Relaxed structures: Fm-3m SnTe(100) on F-43m InP(110)

6 cells of SnTe(100) on 5 of InP(110), with [01-3] along [1-11]; the film is strained by +3.8% and −2.1% in the plane and +0.1% along its normal. The learned potential PET-MAD placed the film on the substrate, for up to three pairs of terminations. DFT then relaxed up to 6 Å on each side of the interface, with the rest of the substrate held and the rest of the film rigid, and the same atoms of each slab alone.

The strained slab of Fm-3m SnTe(100) alone (42 Sn and 42 Te atoms), relaxed in r2SCAN+rVV10:
84
Lattice="-8.3241 5.886 0 -4.162 -11.772 0 0 0 32" pbc="T T F"
Te -3.502 -9.208 6.526
Te -9.746 -7.244 6.522
Te -5.582 -5.28 6.523
Te -1.424 -3.325 6.525
Te -7.663 -1.358 6.523
Te -3.5 0.604 6.523
Sn -6.349 -8.228 6.61
Sn -8.426 -4.299 6.609
Sn -4.269 -2.342 6.611
Sn -10.509 -0.376 6.609
Sn -6.345 1.585 6.608
Sn -8.429 5.507 6.61
Sn -3.356 -9.214 9.562
Te -6.59 -8.231 9.602
Sn -9.599 -7.253 9.562
Te -2.43 -6.27 9.602
Sn -5.438 -5.29 9.561
Te -8.671 -4.309 9.602
Sn -1.273 -3.327 9.56
Te -4.508 -2.346 9.601
Sn -7.518 -1.367 9.561
Te -0.347 -0.383 9.602
Sn -3.358 0.596 9.56
Te -6.589 1.579 9.601
Te -3.359 -9.217 12.83
Sn -6.48 -8.236 12.83
Te -9.602 -7.255 12.83
Sn -2.318 -6.274 12.83
Te -5.44 -5.292 12.83
Sn -8.562 -4.311 12.83
Te -1.278 -3.33 12.83
Sn -4.399 -2.349 12.83
Te -7.521 -1.369 12.83
Sn -0.237 -0.387 12.83
Te -3.359 0.594 12.83
Sn -6.481 1.575 12.83
Sn -3.359 -9.217 16.001
Te -6.48 -8.236 16.001
Sn -9.602 -7.255 16.001
Te -2.318 -6.274 16.001
Sn -5.44 -5.292 16.001
Te -8.562 -4.311 16.001
Sn -1.278 -3.33 16.001
Te -4.399 -2.349 16.001
Sn -7.521 -1.369 16.001
Te -0.237 -0.387 16.001
Sn -3.359 0.594 16.001
Te -6.481 1.575 16.001
Te -3.359 -9.217 19.172
Sn -6.48 -8.236 19.172
Te -9.602 -7.255 19.172
Sn -2.318 -6.274 19.172
Te -5.44 -5.292 19.172
Sn -8.562 -4.311 19.172
Te -1.278 -3.33 19.172
Sn -4.399 -2.349 19.172
Te -7.521 -1.369 19.172
Sn -0.237 -0.387 19.172
Te -3.359 0.594 19.172
Sn -6.481 1.575 19.172
Te -6.57 -8.227 22.396
Te -2.408 -6.265 22.396
Te -8.651 -4.303 22.396
Te -4.489 -2.341 22.396
Te -0.327 -0.379 22.396
Te -6.57 1.583 22.396
Sn -3.355 -9.206 22.45
Sn -9.598 -7.244 22.45
Sn -5.436 -5.282 22.45
Sn -1.274 -3.32 22.45
Sn -7.517 -1.358 22.45
Sn -3.355 0.604 22.45
Sn -6.353 -8.245 25.382
Sn -8.434 -4.321 25.382
Sn -4.272 -2.359 25.382
Sn -10.515 -0.397 25.382
Sn -6.353 1.565 25.382
Sn -8.434 5.489 25.382
Te -3.492 -9.226 25.478
Te -9.735 -7.264 25.478
Te -5.573 -5.302 25.478
Te -1.411 -3.34 25.478
Te -7.654 -1.378 25.478
Te -3.492 0.584 25.478
